Relaxed structures: Pmc21 AlInN2(010) [wurtzite (10-10)] on P4/nmm CaHCl(001)

5 cells of AlInN2(010) on 6 of CaHCl(001), with [001] along [110]; the film is strained by +0.3% and −1.7% in the plane and +0.6% along its normal. The learned potential PET-MAD placed the film on the substrate, for up to three pairs of terminations. DFT then relaxed up to 6 Å on each side of the interface, with the rest of the substrate held and the rest of the film rigid, and the same atoms of each slab alone.

The interface (40 Al, 36 Ca, 36 Cl, 36 H, 40 In and 80 N atoms), relaxed in r2SCAN+rVV10:
268
Lattice="3.8077 3.8077 0 -11.4232 11.4232 0 0 0 56" pbc="T T F"
Cl -1.903 3.813 6.869
Cl 1.905 3.813 6.869
Cl -5.71 7.621 6.869
Cl -1.903 7.621 6.869
Cl -9.518 11.429 6.869
Cl -5.71 11.429 6.869
Ca 0.002 1.907 8.017
Ca -3.806 5.715 8.017
Ca 0.002 5.715 8.017
Ca -7.614 9.522 8.017
Ca -3.806 9.522 8.017
Ca -7.613 13.33 8.017
H -0.001 0.002 9.327
H -1.905 1.907 9.326
H 1.902 1.907 9.326
H -3.809 3.809 9.327
H -0.001 3.809 9.327
H -5.713 5.715 9.326
H -1.905 5.715 9.326
H -7.617 7.617 9.327
H -3.809 7.617 9.327
H -9.521 9.523 9.326
H -5.713 9.523 9.326
H -7.617 11.425 9.327
Ca -1.906 3.811 10.638
Ca 1.901 3.811 10.638
Ca -5.714 7.618 10.638
Ca -1.906 7.618 10.638
Ca -9.522 11.426 10.638
Ca -5.714 11.426 10.638
Cl 0 1.904 11.697
Cl -3.808 5.712 11.697
Cl 0 5.712 11.697
Cl -7.615 9.519 11.697
Cl -3.808 9.519 11.697
Cl -7.615 13.327 11.697
Cl -1.904 3.808 13.741
Cl 1.904 3.808 13.741
Cl -5.712 7.615 13.741
Cl -1.904 7.615 13.741
Cl -9.519 11.423 13.741
Cl -5.712 11.423 13.741
Ca 0 1.904 14.801
Ca -3.808 5.712 14.801
Ca 0 5.712 14.801
Ca -7.615 9.519 14.801
Ca -3.808 9.519 14.801
Ca -7.615 13.327 14.801
H 0 0 16.123
H -1.904 1.904 16.123
H 1.904 1.904 16.123
H -3.808 3.808 16.123
H 0 3.808 16.123
H -5.712 5.712 16.123
H -1.904 5.712 16.123
H -7.615 7.615 16.123
H -3.808 7.615 16.123
H -9.519 9.519 16.123
H -5.712 9.519 16.123
H -7.615 11.423 16.123
Ca -1.904 3.808 17.445
Ca 1.904 3.808 17.445
Ca -5.712 7.615 17.445
Ca -1.904 7.615 17.445
Ca -9.519 11.423 17.445
Ca -5.712 11.423 17.445
Cl 0 1.904 18.505
Cl -3.808 5.712 18.505
Cl 0 5.712 18.505
Cl -7.615 9.519 18.505
Cl -3.808 9.519 18.505
Cl -7.615 13.327 18.505
Cl -1.904 3.808 20.549
Cl 1.904 3.808 20.549
Cl -5.712 7.615 20.549
Cl -1.904 7.615 20.549
Cl -9.519 11.423 20.549
Cl -5.712 11.423 20.549
Ca -0.001 1.901 21.566
Ca -3.812 5.712 21.572
Ca -7.616 9.516 21.572
Ca -0.001 5.711 21.667
Ca -3.807 9.518 21.65
Ca -7.617 13.328 21.659
H -0.01 0.042 22.905
H -1.857 1.89 22.906
H 1.86 1.912 22.91
H 0.011 3.757 22.91
H -3.826 3.855 22.912
H -5.677 5.702 22.91
H -1.957 5.727 22.917
H -7.628 7.649 22.91
H -3.801 7.579 22.915
H -9.478 9.503 22.913
H -5.749 9.529 22.916
H -7.601 11.378 22.918
Ca -1.906 3.806 24.123
Ca -5.714 7.616 24.142
Ca -9.519 11.421 24.133
Ca 1.905 3.799 24.31
Ca -1.922 7.624 24.315
Ca -5.709 11.411 24.304
Cl 0.006 5.705 25.12
Cl -7.625 13.344 25.148
Cl -3.796 9.52 25.18
Cl -0.003 1.893 25.45
Cl -3.835 5.714 25.469
Cl -7.619 9.491 25.478
N 2.074 3.624 28.058
N -2.483 8.181 28.076
N -4.789 10.486 28.117
In -0.279 1.273 28.204
In -4.836 5.824 28.219
N -0.211 5.91 28.187
N -7.053 12.749 28.163
In -2.579 3.542 28.342
In -7.152 8.129 28.262
In -9.419 10.383 28.318
Al 0.609 4.412 28.935
Al -3.968 8.992 28.9
Al -8.552 13.574 28.917
Al -1.702 6.72 28.953
Al -6.256 11.27 28.965
N -5.3 7.661 29.14
N -0.718 3.084 29.182
N -3.027 5.395 29.201
N -7.58 9.947 29.213
N -9.882 12.246 29.162
N 1.186 4.997 30.694
N -1.115 7.299 30.707
N -3.392 9.57 30.667
N -5.673 11.857 30.717
N -7.97 14.15 30.68
Al -1.302 2.511 30.91
Al -3.603 4.812 30.92
Al -5.879 7.084 30.885
Al -8.16 9.37 30.928
Al -10.457 11.664 30.898
N 0.216 1.756 31.757
In 1.757 3.297 31.817
N -2.073 4.037 31.752
In -0.527 5.583 31.805
N -4.364 6.335 31.755
In -2.822 7.875 31.815
N -6.633 8.601 31.753
In -5.09 10.144 31.811
N -8.934 10.9 31.753
In -7.389 12.444 31.808
In -0.161 1.386 33.848
In -2.446 3.671 33.848
In -4.731 5.956 33.848
In -7.015 8.24 33.848
In -9.3 10.525 33.848
N 2.11 3.65 33.925
N -0.174 5.934 33.925
N -2.459 8.219 33.925
N -4.744 10.504 33.925
N -7.028 12.788 33.925
Al 0.598 4.426 34.81
Al -1.686 6.71 34.81
Al -3.971 8.995 34.81
Al -6.256 11.279 34.81
Al -8.54 13.564 34.81
N -0.734 3.103 34.969
N -3.018 5.388 34.969
N -5.303 7.672 34.969
N -7.588 9.957 34.969
N -9.872 12.241 34.969
N 1.172 5.006 36.502
N -1.112 7.29 36.502
N -3.397 9.575 36.502
N -5.682 11.86 36.502
N -7.966 14.144 36.502
Al -1.305 2.521 36.661
Al -3.59 4.806 36.661
Al -5.874 7.091 36.661
Al -8.159 9.375 36.661
Al -10.444 11.66 36.661
N 0.207 1.746 37.546
N -2.078 4.03 37.546
N -4.363 6.315 37.546
N -6.647 8.6 37.546
N -8.932 10.884 37.546
In 1.745 3.288 37.623
In -0.54 5.573 37.623
In -2.825 7.857 37.623
In -5.109 10.142 37.623
In -7.394 12.427 37.623
In -0.161 1.386 39.647
In -2.446 3.671 39.647
In -4.731 5.956 39.647
In -7.015 8.24 39.647
In -9.3 10.525 39.647
N 2.11 3.65 39.724
N -0.174 5.934 39.724
N -2.459 8.219 39.724
N -4.744 10.504 39.724
N -7.028 12.788 39.724
Al 0.598 4.426 40.609
Al -1.686 6.71 40.609
Al -3.971 8.995 40.609
Al -6.256 11.279 40.609
Al -8.54 13.564 40.609
N -0.734 3.103 40.768
N -3.018 5.388 40.768
N -5.303 7.672 40.768
N -7.588 9.957 40.768
N -9.872 12.241 40.768
N 1.172 5.006 42.3
N -1.112 7.29 42.3
N -3.397 9.575 42.3
N -5.682 11.86 42.3
N -7.966 14.144 42.3
Al -1.305 2.521 42.46
Al -3.59 4.806 42.46
Al -5.874 7.091 42.46
Al -8.159 9.375 42.46
Al -10.444 11.66 42.46
N 0.207 1.746 43.345
N -2.078 4.03 43.345
N -4.363 6.315 43.345
N -6.647 8.6 43.345
N -8.932 10.884 43.345
In 1.745 3.288 43.422
In -0.54 5.573 43.422
In -2.825 7.857 43.422
In -5.109 10.142 43.422
In -7.394 12.427 43.422
In -0.146 1.395 45.45
In -2.431 3.679 45.45
N 2.12 3.66 45.509
N -0.165 5.945 45.509
In -4.715 5.964 45.45
In -7 8.249 45.45
N -2.449 8.229 45.509
In -9.285 10.533 45.45
N -4.734 10.514 45.509
N -7.019 12.799 45.509
Al 0.596 4.42 46.347
Al -1.689 6.705 46.347
Al -3.973 8.989 46.347
Al -6.258 11.274 46.347
Al -8.543 13.559 46.347
N -0.727 3.099 46.571
N -3.012 5.383 46.571
N -5.296 7.668 46.571
N -7.581 9.953 46.571
N -9.866 12.237 46.571
N 1.175 4.996 48.082
N -1.109 7.28 48.082
N -3.394 9.565 48.082
N -5.679 11.85 48.082
N -7.963 14.134 48.082
Al -1.308 2.515 48.332
Al -3.593 4.8 48.332
Al -5.877 7.085 48.332
Al -8.162 9.37 48.332
Al -10.447 11.654 48.332
In 1.613 3.147 48.975
In -0.672 5.431 48.975
In -2.957 7.716 48.975
In -5.241 10.001 48.975
In -7.526 12.285 48.975
N 0.174 1.714 49.142
N -2.11 3.999 49.142
N -4.395 6.284 49.142
N -6.68 8.568 49.142
N -8.964 10.853 49.142

The strained slab of Pmc21 AlInN2(010) [wurtzite (10-10)] alone (40 Al, 40 In and 80 N atoms), relaxed in r2SCAN+rVV10:
160
Lattice="3.8077 3.8077 0 -11.4232 11.4232 0 0 0 34.56" pbc="T T F"
N 2.079 3.628 6.775
N -0.206 5.913 6.775
N -2.49 8.198 6.775
N -4.775 10.482 6.775
N -7.059 12.767 6.775
In -0.287 1.262 6.915
In -2.571 3.546 6.915
In -4.856 5.831 6.915
In -7.141 8.116 6.915
In -9.425 10.4 6.915
Al 0.596 4.43 7.573
Al -1.689 6.714 7.573
Al -3.973 8.999 7.573
Al -6.258 11.284 7.573
Al -8.543 13.568 7.573
N -0.731 3.103 7.826
N -3.015 5.387 7.827
N -5.3 7.672 7.826
N -7.585 9.957 7.827
N -9.869 12.241 7.826
N 1.175 5.008 9.342
N -1.11 7.293 9.342
N -3.394 9.578 9.342
N -5.679 11.862 9.342
N -7.964 14.147 9.342
Al -1.312 2.522 9.553
Al -3.597 4.806 9.553
Al -5.882 7.091 9.553
Al -8.166 9.376 9.554
Al -10.451 11.66 9.553
N 0.211 1.76 10.401
N -2.074 4.045 10.401
N -4.359 6.33 10.401
N -6.643 8.614 10.401
N -8.928 10.899 10.401
In 1.753 3.302 10.455
In -0.531 5.587 10.455
In -2.816 7.872 10.455
In -5.101 10.156 10.455
In -7.385 12.441 10.455
In -0.163 1.391 12.493
In -2.448 3.676 12.493
In -4.732 5.961 12.493
In -7.017 8.245 12.493
In -9.302 10.53 12.493
N 2.109 3.655 12.57
N -0.176 5.939 12.57
N -2.461 8.224 12.57
N -4.745 10.509 12.57
N -7.03 12.793 12.57
Al 0.597 4.431 13.455
Al -1.688 6.715 13.455
Al -3.973 9 13.455
Al -6.257 11.284 13.455
Al -8.542 13.569 13.455
N -0.736 3.108 13.614
N -3.02 5.393 13.614
N -5.305 7.677 13.614
N -7.59 9.962 13.614
N -9.874 12.246 13.614
N 1.171 5.011 15.146
N -1.114 7.295 15.146
N -3.399 9.58 15.146
N -5.683 11.865 15.146
N -7.968 14.149 15.146
Al -1.307 2.526 15.306
Al -3.591 4.811 15.306
Al -5.876 7.096 15.306
Al -8.161 9.38 15.306
Al -10.445 11.665 15.306
N 0.205 1.751 16.191
N -2.08 4.035 16.191
N -4.364 6.32 16.191
N -6.649 8.605 16.191
N -8.934 10.889 16.191
In 1.743 3.293 16.268
In -0.542 5.578 16.268
In -2.826 7.862 16.268
In -5.111 10.147 16.268
In -7.396 12.432 16.268
In -0.163 1.391 18.292
In -2.448 3.676 18.292
In -4.732 5.961 18.292
In -7.017 8.245 18.292
In -9.302 10.53 18.292
N 2.109 3.655 18.369
N -0.176 5.939 18.369
N -2.461 8.224 18.369
N -4.745 10.509 18.369
N -7.03 12.793 18.369
Al 0.597 4.431 19.254
Al -1.688 6.715 19.254
Al -3.973 9 19.254
Al -6.257 11.284 19.254
Al -8.542 13.569 19.254
N -0.736 3.108 19.413
N -3.02 5.393 19.413
N -5.305 7.677 19.413
N -7.59 9.962 19.413
N -9.874 12.246 19.413
N 1.171 5.011 20.945
N -1.114 7.295 20.945
N -3.399 9.58 20.945
N -5.683 11.865 20.945
N -7.968 14.149 20.945
Al -1.307 2.526 21.105
Al -3.591 4.811 21.105
Al -5.876 7.096 21.105
Al -8.161 9.38 21.105
Al -10.445 11.665 21.105
N 0.205 1.751 21.99
N -2.08 4.035 21.99
N -4.364 6.32 21.99
N -6.649 8.605 21.99
N -8.934 10.889 21.99
In 1.743 3.293 22.067
In -0.542 5.578 22.067
In -2.826 7.862 22.067
In -5.111 10.147 22.067
In -7.396 12.432 22.067
In -0.148 1.4 24.095
In -2.432 3.684 24.095
In -4.717 5.969 24.095
In -7.002 8.254 24.095
In -9.286 10.538 24.095
N 2.118 3.665 24.154
N -0.166 5.95 24.154
N -2.451 8.234 24.154
N -4.736 10.519 24.154
N -7.02 12.804 24.154
Al 0.594 4.425 24.992
Al -1.69 6.71 24.992
Al -3.975 8.995 24.992
Al -6.26 11.279 24.992
Al -8.544 13.564 24.992
N -0.729 3.104 25.216
N -3.013 5.388 25.216
N -5.298 7.673 25.216
N -7.583 9.958 25.216
N -9.867 12.242 25.216
N 1.174 5.001 26.727
N -1.111 7.285 26.727
N -3.396 9.57 26.727
N -5.68 11.855 26.727
N -7.965 14.139 26.727
Al -1.31 2.521 26.977
Al -3.594 4.805 26.977
Al -5.879 7.09 26.977
Al -8.164 9.375 26.977
Al -10.448 11.659 26.977
In 1.611 3.152 27.62
In -0.673 5.436 27.62
In -2.958 7.721 27.62
In -5.243 10.006 27.62
In -7.527 12.29 27.62
N 0.173 1.719 27.787
N -2.112 4.004 27.787
N -4.397 6.289 27.787
N -6.681 8.573 27.787
N -8.966 10.858 27.787
